Relaxed surfaces of RhCoGa2 (Fm-3m)

Miller indices refer to the conventional cell with roughly a = 5.8 Å. A slab's termination, or an adsorbate's site, needn't be the most stable one. Unless it was free, the lattice is the bulk crystal's, which may come from another functional.

A (110) slab (4 Co, 8 Ga and 4 Rh atoms), relaxed in RPBE:
16
Lattice="4.24 0 0 0 5.9882 0 0 0 20.7" pbc="T T F"
Ga 0 1.45 7.022
Ga 0 4.538 7.022
Rh 2.12 2.994 7.224
Co 2.12 0 7.294
Ga 2.12 1.498 9.263
Co 0 2.994 9.327
Ga 2.12 4.49 9.263
Rh 0 0 9.369
Rh 2.12 2.994 11.331
Co 2.12 0 11.374
Ga 0 1.496 11.437
Ga 0 4.492 11.437
Co 0 2.994 13.407
Rh 0 0 13.476
Ga 2.12 1.544 13.677
Ga 2.12 4.444 13.677

A (110) slab with H added as an adsorbate (8 Co, 16 Ga, 1 H and 8 Rh atoms, net moment 1.2 μB), relaxed in RPBE with the first 16 atoms held:
33
Lattice="4.24 5.9882 0 -4.24 5.9882 0 0 0 20.7" pbc="T T F"
Ga 0 1.45 5.772
Ga 0 4.538 5.772
Ga 0 7.438 5.772
Ga 0 10.526 5.772
Rh -2.12 2.994 5.974
Rh 2.12 2.994 5.974
Co -2.12 5.988 6.044
Co 2.12 5.988 6.044
Ga -2.12 4.49 8.013
Ga 2.12 4.49 8.013
Ga -2.12 7.487 8.013
Ga 2.12 7.487 8.013
Rh 0 0 8.119
Co 0 2.994 8.077
Rh 0 5.988 8.119
Co 0 8.982 8.077
Rh -2.103 2.994 10.093
Rh 2.1 2.994 10.093
Co -2.122 5.989 10.123
Co 2.118 5.988 10.123
Ga -0.002 1.478 10.19
Ga -0.002 4.51 10.19
Ga -0.002 7.49 10.182
Ga -0.002 10.474 10.182
Co -0.005 2.994 12.187
Rh -0.004 6.018 12.22
Co -0.004 8.982 12.159
Rh -0.004 11.946 12.22
Ga -2.108 4.433 12.43
Ga 2.1 4.432 12.43
Ga -2.14 7.544 12.43
Ga 2.132 7.543 12.43
H -0.001 2.994 13.686

A (110) slab with H added as an adsorbate (8 Co, 16 Ga, 1 H and 8 Rh atoms, net moment 0.3 μB), relaxed in RPBE with the first 16 atoms held:
33
Lattice="4.24 5.9882 0 -4.24 5.9882 0 0 0 20.7" pbc="T T F"
Ga 0 1.45 5.772
Ga 0 4.538 5.772
Ga 0 7.438 5.772
Ga 0 10.526 5.772
Rh -2.12 2.994 5.974
Rh 2.12 2.994 5.974
Co -2.12 5.988 6.044
Co 2.12 5.988 6.044
Ga -2.12 4.49 8.013
Ga 2.12 4.49 8.013
Ga -2.12 7.487 8.013
Ga 2.12 7.487 8.013
Rh 0 0 8.119
Co 0 2.994 8.077
Rh 0 5.988 8.119
Co 0 8.982 8.077
Rh -2.126 3.002 10.091
Co -2.12 5.991 10.132
Co 2.121 5.987 10.127
Rh -2.11 8.981 10.089
Ga -0.002 1.5 10.169
Ga 0.004 4.472 10.178
Ga 0.007 7.478 10.181
Ga 0 10.505 10.203
Co -0.013 2.916 12.183
Rh -0.003 5.928 12.22
Co -0.004 9.017 12.156
Rh -0.014 0.079 12.273
Ga -2.04 7.532 12.369
Ga 2.046 7.529 12.381
Ga -2.131 4.438 12.473
Ga 2.121 4.433 12.47
H 0.195 1.655 13.251

A (110) slab with H added as an adsorbate (8 Co, 16 Ga, 1 H and 8 Rh atoms, net moment 0.3 μB), relaxed in RPBE with the first 16 atoms held:
33
Lattice="4.24 5.9882 0 -4.24 5.9882 0 0 0 20.7" pbc="T T F"
Ga 0 1.45 5.772
Ga 0 4.538 5.772
Ga 0 7.438 5.772
Ga 0 10.526 5.772
Rh -2.12 2.994 5.974
Rh 2.12 2.994 5.974
Co -2.12 5.988 6.044
Co 2.12 5.988 6.044
Ga -2.12 4.49 8.013
Ga 2.12 4.49 8.013
Ga -2.12 7.487 8.013
Ga 2.12 7.487 8.013
Rh 0 0 8.119
Co 0 2.994 8.077
Rh 0 5.988 8.119
Co 0 8.982 8.077
Rh -2.12 2.994 10.09
Rh 2.12 2.994 10.09
Co -2.147 5.988 10.112
Co 2.147 5.988 10.112
Ga 0 1.505 10.191
Ga 0 4.495 10.18
Ga 0 7.481 10.18
Ga 0 10.471 10.191
Co 0 3.012 12.156
Rh 0 5.988 12.206
Co 0 8.964 12.156
Rh 0 0 12.307
Ga -2.122 4.462 12.432
Ga 2.122 4.462 12.432
Ga -2.122 7.514 12.432
Ga 2.122 7.514 12.432
H 0 0 13.905
